Relaxed structures: K4Ca4AsP3

The P and As atoms of K4Ca4AsP3 were arranged in different patterns on the sites that they share. All patterns used one cell of 24 atoms with 8 of these sites, and the atoms and the lattice relaxed.

K4Ca4AsP3 (P-1), relaxed in PBEsol (GPAW):
{"group": "P-1", "cell": {"a": 8.956, "b": 8.967, "c": 9.998, "alpha": 89.97, "beta": 89.99, "gamma": 67.8}, "sites": [["As", "2i", 0.4744, 0.2249, 0.8746], ["Ca", "2i", 0.1216, 0.3747, 0.8741], ["Ca", "2i", 0.124, 0.3748, 0.3759], ["Ca", "2i", 0.3727, 0.1261, 0.1273], ["Ca", "2i", 0.3727, 0.1235, 0.6228], ["K", "2i", 0.1865, 0.9306, 0.8762], ["K", "2i", 0.1866, 0.9313, 0.3739], ["K", "2i", 0.3115, 0.5568, 0.1241], ["K", "2i", 0.3176, 0.5626, 0.626], ["P", "2i", 0.03, 0.2816, 0.6248], ["P", "2i", 0.0312, 0.2829, 0.1254], ["P", "2i", 0.468, 0.2189, 0.3753]]}

K4Ca4AsP3 (P-1), relaxed in r2SCAN (VASP):
{"group": "P-1", "cell": {"a": 9.057, "b": 9.067, "c": 10.085, "alpha": 89.97, "beta": 89.99, "gamma": 67.62}, "sites": [["As", "2i", 0.4739, 0.2243, 0.8746], ["Ca", "2i", 0.1219, 0.3749, 0.8742], ["Ca", "2i", 0.1241, 0.3748, 0.3759], ["Ca", "2i", 0.3728, 0.1262, 0.1272], ["Ca", "2i", 0.3729, 0.1237, 0.6228], ["K", "2i", 0.1864, 0.9312, 0.8761], ["K", "2i", 0.1866, 0.9317, 0.374], ["K", "2i", 0.3115, 0.5573, 0.1242], ["K", "2i", 0.3174, 0.5627, 0.626], ["P", "2i", 0.0305, 0.2818, 0.6248], ["P", "2i", 0.0316, 0.283, 0.1253], ["P", "2i", 0.4678, 0.2185, 0.3753]]}

K4Ca4AsP3 (Pmm2), relaxed in HSE06 (VASP):
{"group": "Pmm2", "cell": {"a": 5.046, "b": 10.093, "c": 7.543}, "sites": [["As", "1c", 0.5, 0, 0.8041], ["Ca", "1a", 0, 0, 0.0045], ["Ca", "1b", 0, 0.5, 0.0001], ["Ca", "2h", 0.5, 0.2532, 0.0024], ["K", "1c", 0.5, 0, 0.3722], ["K", "1d", 0.5, 0.5, 0.3844], ["K", "2g", 0, 0.2471, 0.6199], ["P", "1d", 0.5, 0.5, 0.8147], ["P", "2g", 0, 0.2504, 0.1877]]}

K4Ca4AsP3 (Pmm2), relaxed in PBEsol (GPAW):
{"group": "Pmm2", "cell": {"a": 4.997, "b": 9.996, "c": 7.44}, "sites": [["As", "1c", 0.5, 0, 0.8031], ["Ca", "1a", 0, 0, 0.0048], ["Ca", "1b", 0, 0.5, 0], ["Ca", "2h", 0.5, 0.2531, 0.0024], ["K", "1c", 0.5, 0, 0.3714], ["K", "1d", 0.5, 0.5, 0.3833], ["K", "2g", 0, 0.2476, 0.6208], ["P", "1d", 0.5, 0.5, 0.8134], ["P", "2g", 0, 0.2505, 0.1887]]}

K4Ca4AsP3 (Pmm2), relaxed in r2SCAN (VASP):
{"group": "Pmm2", "cell": {"a": 5.041, "b": 10.084, "c": 7.53}, "sites": [["As", "1c", 0.5, 0, 0.8042], ["Ca", "1a", 0, 0, 0.0044], ["Ca", "1b", 0, 0.5, 0.0001], ["Ca", "2h", 0.5, 0.253, 0.0023], ["K", "1c", 0.5, 0, 0.3718], ["K", "1d", 0.5, 0.5, 0.3829], ["K", "2g", 0, 0.2478, 0.6209], ["P", "1d", 0.5, 0.5, 0.8141], ["P", "2g", 0, 0.2505, 0.188]]}

K4Ca4AsP3 (Amm2), relaxed in HSE06 (VASP):
{"group": "Amm2", "cell": {"a": 5.047, "b": 10.095, "c": 15.086}, "sites": [["As", "2a", 0, 0, 0.8483], ["Ca", "2b", 0.5, 0, 0.2512], ["Ca", "2b", 0.5, 0, 0.7464], ["Ca", "4d", 0, 0.248, 0.2489], ["K", "2a", 0, 0, 0.065], ["K", "2a", 0, 0, 0.5566], ["K", "4e", 0.5, 0.2443, 0.9401], ["P", "2a", 0, 0, 0.3422], ["P", "4e", 0.5, 0.249, 0.1562]]}

K4Ca4AsP3 (Amm2), relaxed in PBEsol (GPAW):
{"group": "Amm2", "cell": {"a": 4.999, "b": 9.997, "c": 14.877}, "sites": [["As", "2a", 0, 0, 0.8488], ["Ca", "2b", 0.5, 0, 0.2512], ["Ca", "2b", 0.5, 0, 0.7463], ["Ca", "4d", 0, 0.248, 0.2488], ["K", "2a", 0, 0, 0.0654], ["K", "2a", 0, 0, 0.5571], ["K", "4e", 0.5, 0.2448, 0.9397], ["P", "2a", 0, 0, 0.3428], ["P", "4e", 0.5, 0.2489, 0.1557]]}

K4Ca4AsP3 (Amm2), relaxed in r2SCAN (VASP):
{"group": "Amm2", "cell": {"a": 5.043, "b": 10.085, "c": 15.059}, "sites": [["As", "2a", 0, 0, 0.8483], ["Ca", "2b", 0.5, 0, 0.251], ["Ca", "2b", 0.5, 0, 0.7467], ["Ca", "4d", 0, 0.2481, 0.2489], ["K", "2a", 0, 0, 0.0651], ["K", "2a", 0, 0, 0.5575], ["K", "4e", 0.5, 0.2453, 0.9396], ["P", "2a", 0, 0, 0.3425], ["P", "4e", 0.5, 0.2491, 0.156]]}
